Relaxed surfaces of B6Pt27TaAu17 (P3m1)

Miller indices refer to the conventional cell with roughly a = 8.4 Å, c = 12.3 Å. A slab's termination, or an adsorbate's site, needn't be the most stable one. Unless it was free, the lattice is the bulk crystal's, which may come from another functional.

A (0001) slab (17 Au, 6 B, 27 Pt and 1 Ta atoms), relaxed in RPBE with the first 27 atoms held:
51
Lattice="8.6063 0 0 -4.3032 7.4533 0 0 0 25.118" pbc="T T F"
Au 2.814 0.004 6.084
Au 5.793 0.004 6.084
Au 1.411 2.435 6.084
Au 7.196 2.435 6.084
Au 2.9 5.014 6.084
Au 5.706 5.014 6.084
Au 4.303 2.484 6.189
Au 0 4.969 6.211
Ta 0 0 6.658
Pt 0 1.696 8.588
Pt 2.879 1.662 8.621
Pt 5.727 1.662 8.621
Pt -1.435 4.141 8.623
Pt 1.435 4.141 8.623
Pt 4.303 4.129 8.621
Pt -2.835 6.605 8.588
Pt 0 6.625 8.623
Pt 2.835 6.605 8.588
Pt 1.437 0.829 11.009
Pt 4.303 0.821 11.021
Pt 7.17 0.829 11.009
Pt 0 3.317 11.019
Pt 2.863 3.316 11.021
Pt 5.744 3.316 11.021
Pt -1.43 5.795 11.019
Pt 1.43 5.795 11.019
Pt 4.303 5.794 11.009
B -1.428 2.487 12.443
B 1.428 2.487 12.443
B -2.863 4.973 12.443
B 2.863 4.973 12.443
B -1.435 7.447 12.443
B 1.435 7.447 12.443
Pt 1.435 0.828 13.859
Pt 4.303 0.824 13.867
Pt 7.172 0.828 13.859
Pt 0 3.309 13.881
Pt 2.865 3.315 13.867
Pt 5.742 3.315 13.867
Pt -1.437 5.799 13.881
Pt 1.437 5.799 13.881
Pt 4.303 5.797 13.859
Au 0 1.647 16.372
Au 2.875 1.66 16.366
Au 5.731 1.66 16.366
Au -1.427 4.145 16.382
Au 1.427 4.145 16.382
Au 4.303 4.134 16.366
Au -2.877 6.63 16.372
Au 0 6.617 16.382
Au 2.877 6.63 16.372

A (0001) slab with C added as an adsorbate (17 Au, 6 B, 1 C, 27 Pt and 1 Ta atoms), relaxed in RPBE with the first 24 atoms held:
52
Lattice="8.6063 0 0 -4.3032 7.4533 0 0 0 25.118" pbc="T T F"
Au 0 1.648 6.241
Au -1.427 4.145 6.234
Au 1.427 4.145 6.234
Au -2.876 6.63 6.241
Au 0 6.617 6.234
Au 2.876 6.63 6.241
Au 2.876 1.66 6.252
Au 5.731 1.66 6.252
Au 4.303 4.133 6.252
Pt 0 3.309 8.735
Pt -1.438 5.799 8.735
Pt 1.438 5.799 8.735
Pt 1.434 0.828 8.755
Pt 4.303 0.823 8.752
Pt 7.173 0.828 8.755
Pt 2.864 3.315 8.752
Pt 5.742 3.315 8.752
Pt 4.303 5.798 8.755
B -1.425 2.481 10.172
B 1.425 2.481 10.172
B -2.867 4.979 10.172
B 2.867 4.979 10.172
B -1.442 7.447 10.172
B 1.442 7.447 10.172
Pt 1.43 0.825 11.596
Pt 4.3 0.82 11.609
Pt 7.162 0.826 11.607
Pt -0.005 3.33 11.602
Pt 2.86 3.314 11.609
Pt 5.744 3.316 11.61
Pt -1.422 5.784 11.602
Pt 1.429 5.794 11.615
Pt 4.297 5.79 11.607
Pt 0.052 1.673 14.017
Pt 2.926 1.69 14.001
Pt 5.782 1.674 13.989
Pt 1.477 4.138 14.035
Pt -1.374 4.175 14.013
Pt 4.341 4.17 13.989
Pt 2.875 6.628 13.991
Pt -2.828 6.662 14.017
Pt 0.019 6.663 14.035
Ta 0.134 0.077 16.13
Au 4.466 2.579 16.403
Au 0.176 5.071 16.444
Au 5.961 0.097 16.548
Au -1.28 2.548 16.471
Au -2.737 5.07 16.471
Au 3.064 5.114 16.548
Au 3.118 0.031 16.648
Au 1.586 2.685 16.648
C 1.419 0.819 17.473

A (0001) slab (17 Au, 6 B, 27 Pt and 1 Ta atoms), relaxed in RPBE with the first 24 atoms held:
51
Lattice="8.6063 0 0 -4.3032 7.4533 0 0 0 25.118" pbc="T T F"
Au 0 1.648 6.241
Au -1.427 4.145 6.234
Au 1.427 4.145 6.234
Au -2.876 6.63 6.241
Au 0 6.617 6.234
Au 2.876 6.63 6.241
Au 2.876 1.66 6.252
Au 5.731 1.66 6.252
Au 4.303 4.133 6.252
Pt 0 3.309 8.735
Pt -1.438 5.799 8.735
Pt 1.438 5.799 8.735
Pt 1.434 0.828 8.755
Pt 4.303 0.823 8.752
Pt 7.173 0.828 8.755
Pt 2.864 3.315 8.752
Pt 5.742 3.315 8.752
Pt 4.303 5.798 8.755
B -1.425 2.481 10.172
B 1.425 2.481 10.172
B -2.867 4.979 10.172
B 2.867 4.979 10.172
B -1.442 7.447 10.172
B 1.442 7.447 10.172
Pt 1.439 0.831 11.608
Pt 4.303 0.819 11.611
Pt 7.167 0.831 11.608
Pt 0 3.324 11.605
Pt 2.86 3.317 11.611
Pt 5.746 3.317 11.611
Pt -1.426 5.792 11.605
Pt 1.426 5.792 11.605
Pt 4.303 5.79 11.609
Pt 0 1.684 14.026
Pt 2.878 1.665 14.003
Pt 5.728 1.665 14.003
Pt -1.433 4.145 14.01
Pt 1.433 4.145 14.01
Pt 4.303 4.134 14.003
Pt -2.849 6.617 14.026
Pt 0 6.628 14.01
Pt 2.849 6.617 14.026
Ta 0 0.004 15.998
Au 4.303 2.489 16.437
Au 0 4.972 16.421
Au 2.808 0.008 16.551
Au 5.798 0.008 16.551
Au 1.407 2.435 16.552
Au 7.199 2.435 16.552
Au 2.902 5.024 16.552
Au 5.704 5.024 16.552

A (0001) slab with CH3 added as an adsorbate (17 Au, 6 B, 1 C, 3 H, 27 Pt and 1 Ta atoms), relaxed in RPBE with the first 24 atoms held:
55
Lattice="8.6063 0 0 -4.3032 7.4533 0 0 0 25.118" pbc="T T F"
Au 0 1.648 6.241
Au -1.427 4.145 6.234
Au 1.427 4.145 6.234
Au -2.876 6.63 6.241
Au 0 6.617 6.234
Au 2.876 6.63 6.241
Au 2.876 1.66 6.252
Au 5.731 1.66 6.252
Au 4.303 4.133 6.252
Pt 0 3.309 8.735
Pt -1.438 5.799 8.735
Pt 1.438 5.799 8.735
Pt 1.434 0.828 8.755
Pt 4.303 0.823 8.752
Pt 7.173 0.828 8.755
Pt 2.864 3.315 8.752
Pt 5.742 3.315 8.752
Pt 4.303 5.798 8.755
B -1.425 2.481 10.172
B 1.425 2.481 10.172
B -2.867 4.979 10.172
B 2.867 4.979 10.172
B -1.442 7.447 10.172
B 1.442 7.447 10.172
Pt 1.435 0.829 11.624
Pt 4.303 0.821 11.606
Pt 7.171 0.829 11.624
Pt 0 3.317 11.603
Pt 2.862 3.316 11.606
Pt 5.744 3.316 11.606
Pt -1.431 5.795 11.603
Pt 1.43 5.795 11.603
Pt 4.303 5.795 11.624
Pt 2.878 1.661 13.99
Pt 5.73 1.661 13.99
Pt -1.428 4.145 13.988
Pt 1.429 4.145 13.988
Pt 4.304 4.132 13.99
Pt 0.001 6.618 13.988
Pt 0 1.642 14.064
Pt -2.881 6.633 14.064
Pt 2.881 6.632 14.064
Ta 0.001 0 16.261
Au 0.001 4.97 16.421
Au 2.851 0.008 16.468
Au 5.758 0.008 16.469
Au 1.432 2.465 16.468
Au 4.304 2.485 16.457
Au 7.176 2.465 16.468
Au 2.886 4.983 16.469
Au 5.723 4.983 16.468
C 0.004 0.002 18.475
H 0.891 0.514 18.884
H 7.723 0.514 18.885
H 4.307 6.431 18.885

A (0001) slab with CH3 added as an adsorbate (17 Au, 6 B, 1 C, 3 H, 27 Pt and 1 Ta atoms), relaxed in RPBE with the first 24 atoms held:
55
Lattice="8.6063 0 0 -4.3032 7.4533 0 0 0 25.118" pbc="T T F"
Au 0 1.648 6.241
Au -1.427 4.145 6.234
Au 1.427 4.145 6.234
Au -2.876 6.63 6.241
Au 0 6.617 6.234
Au 2.876 6.63 6.241
Au 2.876 1.66 6.252
Au 5.731 1.66 6.252
Au 4.303 4.133 6.252
Pt 0 3.309 8.735
Pt -1.438 5.799 8.735
Pt 1.438 5.799 8.735
Pt 1.434 0.828 8.755
Pt 4.303 0.823 8.752
Pt 7.173 0.828 8.755
Pt 2.864 3.315 8.752
Pt 5.742 3.315 8.752
Pt 4.303 5.798 8.755
B -1.425 2.481 10.172
B 1.425 2.481 10.172
B -2.867 4.979 10.172
B 2.867 4.979 10.172
B -1.442 7.447 10.172
B 1.442 7.447 10.172
Pt 1.444 0.833 11.613
Pt 4.304 0.823 11.605
Pt 7.167 0.827 11.612
Pt 0.002 3.315 11.612
Pt 2.865 3.318 11.607
Pt 5.753 3.321 11.616
Pt -1.422 5.791 11.604
Pt 1.424 5.787 11.6
Pt 4.305 5.794 11.606
Pt 2.88 1.665 13.984
Pt 5.73 1.676 14.02
Pt -1.433 4.141 14.035
Pt 1.435 4.148 14.002
Pt 4.308 4.137 13.994
Pt -2.844 6.624 14.02
Pt -0.002 6.628 13.99
Pt 2.862 6.615 14.017
Pt -0.036 1.705 14.065
Ta 0.03 0.008 15.99
Au 4.314 2.512 16.401
Au 0.021 4.996 16.399
Au 1.478 2.472 16.478
Au -2.883 5.033 16.519
Au 1.477 7.45 16.454
Au 2.815 0.016 16.577
Au 2.93 5.053 16.581
Au -1.348 2.415 16.718
C -1.319 2.302 18.852
H -0.67 1.483 19.172
H 6.256 2.138 19.175
H -0.933 3.265 19.198
